Relaxed structures: Cmcm ZrSi2(010) on P63/mmc Ti2AlN(0001)

3 cells of ZrSi2(010) on 5 of Ti2AlN(0001), with [101] along [1-100]; the film is strained by −0.8% and −4.5% in the plane and +2.5% along its normal. The learned potential PET-MAD placed the film on the substrate, for up to three pairs of terminations. DFT then relaxed up to 6 Å on each side of the interface, with the rest of the substrate held and the rest of the film rigid, and the same atoms of each slab alone.

The strained slab of Cmcm ZrSi2(010) alone (24 Si and 12 Zr atoms), relaxed in r2SCAN+rVV10:
36
Lattice="0 5.1531 0 -7.4378 -2.5765 0 0 0 25.92" pbc="T T F"
Si -1.236 2.118 6.53
Si -1.236 4.691 6.539
Si -6.19 -0.471 6.573
Si -3.726 -0.474 6.561
Si -6.188 2.127 6.567
Si -3.725 2.129 6.567
Zr -7.437 0.829 8.801
Zr -2.478 0.827 8.797
Zr -4.957 3.404 8.823
Si -4.957 0.828 9.602
Si -0.001 0.828 9.602
Si -2.477 3.404 9.601
Si -3.718 -0.461 11.143
Si -6.197 2.116 11.143
Si -1.238 2.116 11.143
Zr -6.197 -0.461 12.006
Zr -3.718 2.116 12.006
Zr -1.239 4.692 12.006
Si -7.436 -1.75 14.172
Si -7.437 0.826 14.17
Si -4.957 0.826 14.172
Si -2.478 0.826 14.17
Si -4.957 3.402 14.17
Si -2.478 3.403 14.172
Zr -3.721 -0.461 16.308
Zr -6.2 2.115 16.308
Zr -1.242 2.115 16.308
Si -6.2 -0.462 17.263
Si -3.721 2.115 17.263
Si -1.242 4.691 17.263
Si -2.485 0.827 18.939
Si -4.964 3.403 18.939
Si -0.005 3.403 18.939
Zr -4.962 0.828 19.339
Zr -0.004 0.828 19.339
Zr -2.483 3.404 19.339

The interface (10 Al, 10 N, 24 Si, 20 Ti and 12 Zr atoms), relaxed in r2SCAN+rVV10:
76
Lattice="0 5.1531 0 -7.4378 -2.5765 0 0 0 40.32" pbc="T T F"
Al -7.437 -0.862 6.758
Al -4.462 -0.862 6.758
Al -5.949 1.715 6.758
Al -2.974 1.715 6.758
Al -1.486 4.291 6.758
Ti -5.95 -1.719 8.985
Ti -4.463 0.858 8.985
Ti -1.488 0.858 8.985
Ti -2.975 3.434 8.985
Ti 0 3.434 8.985
N -5.951 0.001 10.157
N -2.976 0.001 10.157
N -0.001 0.001 10.157
N -4.464 2.577 10.157
N -1.489 2.577 10.157
Ti -4.464 -0.859 11.318
Ti -5.951 1.718 11.318
Ti -2.976 1.718 11.318
Ti -0.001 1.718 11.318
Ti -1.488 4.294 11.318
Al -5.95 -1.718 13.524
Al -4.463 0.859 13.524
Al -1.488 0.859 13.524
Al -2.975 3.435 13.524
Al 0 3.435 13.524
Ti -7.435 -0.863 15.751
Ti -4.463 -0.853 15.757
Ti -5.934 1.709 15.755
Ti -2.971 1.722 15.755
Ti -1.497 4.282 15.758
N -5.933 0.001 16.919
N -2.966 0.011 16.935
N -7.437 2.545 16.859
N -4.473 2.587 16.928
N -1.504 2.579 16.918
Ti -6.003 -1.736 18.085
Ti -7.434 0.81 18.077
Ti -1.44 0.85 18.082
Ti -4.385 0.877 18.115
Ti -3.059 3.45 18.121
Si -4.902 -0.586 20.044
Si -2.546 1.988 20.047
Si -0.013 4.799 20.06
Zr -4.991 2.068 21.045
Zr -0.008 2.083 21.035
Zr -2.466 -0.508 21.052
Si -6.207 -1.789 23.203
Si -6.206 0.782 23.201
Si -3.727 0.78 23.209
Si -1.244 0.788 23.192
Si -3.729 3.358 23.199
Si -1.246 3.359 23.209
Zr -4.966 -0.505 25.388
Zr -2.486 2.072 25.388
Zr -0.007 4.648 25.388
Si -2.486 -0.506 26.249
Si -4.965 2.071 26.249
Si -0.007 2.071 26.249
Si -6.203 -1.792 27.787
Si -3.724 0.785 27.787
Si -1.245 3.361 27.787
Zr -6.204 0.785 28.649
Zr -1.245 0.785 28.649
Zr -3.724 3.361 28.649
Si -4.965 -0.506 30.81
Si -2.484 -0.503 30.809
Si -4.963 2.073 30.809
Si -2.485 2.071 30.81
Si -0.005 2.073 30.809
Si -0.006 4.647 30.81
Zr -6.209 -1.795 32.943
Zr -3.73 0.781 32.943
Zr -1.251 3.358 32.943
Si -6.21 0.781 33.634
Si -1.252 0.781 33.634
Si -3.731 3.357 33.634

The strained slab of Cmcm ZrSi2(010) alone (24 Si and 12 Zr atoms), relaxed in r2SCAN+rVV10:
36
Lattice="0 5.1531 0 -7.4378 -2.5765 0 0 0 26.88" pbc="T T F"
Si -4.952 -0.518 6.73
Si -7.431 2.058 6.735
Si -2.472 2.058 6.735
Zr -7.43 -0.518 7.482
Zr -2.473 -0.518 7.482
Zr -4.952 2.058 7.481
Si -6.191 -1.807 9.632
Si -6.191 0.77 9.628
Si -3.712 0.77 9.632
Si -1.232 0.77 9.628
Si -3.712 3.346 9.628
Si -1.232 3.346 9.632
Zr -4.95 -0.519 11.812
Zr -7.43 2.058 11.812
Zr -2.471 2.058 11.812
Si -7.429 -0.519 12.673
Si -2.471 -0.519 12.673
Si -4.95 2.057 12.673
Si -6.188 -1.806 14.21
Si -3.708 0.771 14.21
Si -1.229 3.348 14.21
Zr -6.188 0.771 15.072
Zr -1.23 0.771 15.072
Zr -3.709 3.347 15.072
Si -7.427 -0.517 17.233
Si -4.949 -0.52 17.233
Si -2.468 -0.517 17.233
Si -7.428 2.057 17.233
Si -4.948 2.06 17.233
Si -2.47 2.057 17.233
Zr -6.194 -1.809 19.366
Zr -3.715 0.767 19.366
Zr -1.235 3.344 19.366
Si -6.195 0.767 20.058
Si -1.236 0.767 20.058
Si -3.716 3.343 20.058

The interface (10 Al, 10 N, 24 Si, 20 Ti and 12 Zr atoms), relaxed in r2SCAN+rVV10:
76
Lattice="0 5.1531 0 -7.4378 -2.5765 0 0 0 40.32" pbc="T T F"
Al -7.437 -0.862 6.78
Al -4.462 -0.862 6.78
Al -5.949 1.715 6.78
Al -2.974 1.715 6.78
Al -1.486 4.291 6.78
Ti -5.95 -1.719 9.008
Ti -4.463 0.858 9.008
Ti -1.488 0.858 9.008
Ti -2.975 3.434 9.008
Ti 0 3.434 9.008
N -5.951 0.001 10.179
N -2.976 0.001 10.179
N -0.001 0.001 10.179
N -4.464 2.577 10.179
N -1.489 2.577 10.179
Ti -4.464 -0.859 11.34
Ti -5.951 1.718 11.34
Ti -2.976 1.718 11.34
Ti -0.001 1.718 11.34
Ti -1.488 4.294 11.34
Al -5.95 -1.718 13.546
Al -4.463 0.859 13.546
Al -1.488 0.859 13.546
Al -2.975 3.435 13.546
Al 0 3.435 13.546
Ti -2.98 1.712 15.729
Ti -7.418 -0.862 15.813
Ti -4.497 -0.874 15.762
Ti -5.974 1.71 15.812
Ti -1.458 4.282 15.763
N -2.981 -0.014 16.856
N -4.488 2.566 16.93
N -1.472 2.564 16.929
N -5.981 0.006 16.993
N -7.417 2.583 16.99
Ti -4.447 0.843 18.032
Ti -1.52 0.832 18.026
Ti -2.98 3.401 17.978
Ti -5.943 -1.669 18.234
Ti -0.02 3.491 18.244
Si -2.971 1.755 19.919
Zr -2.969 -0.793 20.698
Zr -5.491 1.563 20.775
Zr -0.477 1.559 20.786
Si -5.417 -1.005 21.522
Si -0.535 4.118 21.556
Si -4.093 2.74 22.817
Si -1.782 0.394 22.916
Si -6.685 0.259 23.043
Zr -4.203 0.222 23.91
Zr -6.662 2.842 23.881
Zr -1.716 2.916 23.921
Si -5.434 -1.014 26.068
Si -2.955 -1.015 26.067
Si -5.435 1.562 26.067
Si -2.955 1.562 26.068
Si -0.476 1.562 26.067
Si -0.476 4.139 26.068
Zr -6.677 0.274 28.233
Zr -1.718 0.274 28.233
Zr -4.197 2.85 28.233
Si -6.676 -2.304 29.094
Si -4.197 0.273 29.094
Si -1.718 2.849 29.094
Si -2.954 -1.015 30.642
Si -5.433 1.561 30.642
Si -0.474 1.561 30.642
Zr -5.432 -1.017 31.443
Zr -2.952 1.56 31.443
Zr -0.473 4.136 31.443
Si -6.668 0.28 33.65
Si -4.186 0.265 33.653
Si -1.709 0.279 33.65
Si -6.666 2.841 33.653
Si -1.707 2.841 33.653
Si -4.188 2.856 33.65

The strained slab of Cmcm ZrSi2(010) alone (24 Si and 12 Zr atoms), relaxed in r2SCAN+rVV10:
36
Lattice="0 5.1531 0 -7.4378 -2.5765 0 0 0 28" pbc="T T F"
Si -2.971 1.536 7.087
Zr -2.971 4.112 8.017
Zr -5.366 1.49 8.19
Zr -0.576 1.582 8.19
Si -5.44 -1.064 8.872
Si -0.501 4.135 8.872
Si -1.835 0.375 10.198
Si -4.107 2.697 10.197
Si -6.69 0.248 10.376
Zr -6.689 2.824 11.225
Zr -4.218 0.176 11.262
Zr -1.723 2.896 11.262
Si -5.449 -1.041 13.411
Si -5.449 1.535 13.41
Si -2.97 1.536 13.411
Si -0.491 1.535 13.41
Si -2.97 4.112 13.41
Si -0.49 4.112 13.411
Zr -6.691 0.248 15.576
Zr -1.733 0.248 15.576
Zr -4.212 2.824 15.576
Si -4.212 0.247 16.437
Si -6.691 2.823 16.437
Si -1.732 2.823 16.437
Si -5.448 1.535 17.985
Si -0.489 1.535 17.985
Si -2.968 4.112 17.985
Zr -5.446 -1.043 18.786
Zr -2.967 1.534 18.786
Zr -0.488 4.11 18.786
Si -4.201 0.238 20.996
Si -6.682 0.253 20.993
Si -1.724 0.253 20.993
Si -6.68 2.815 20.996
Si -4.203 2.83 20.993
Si -1.722 2.815 20.996
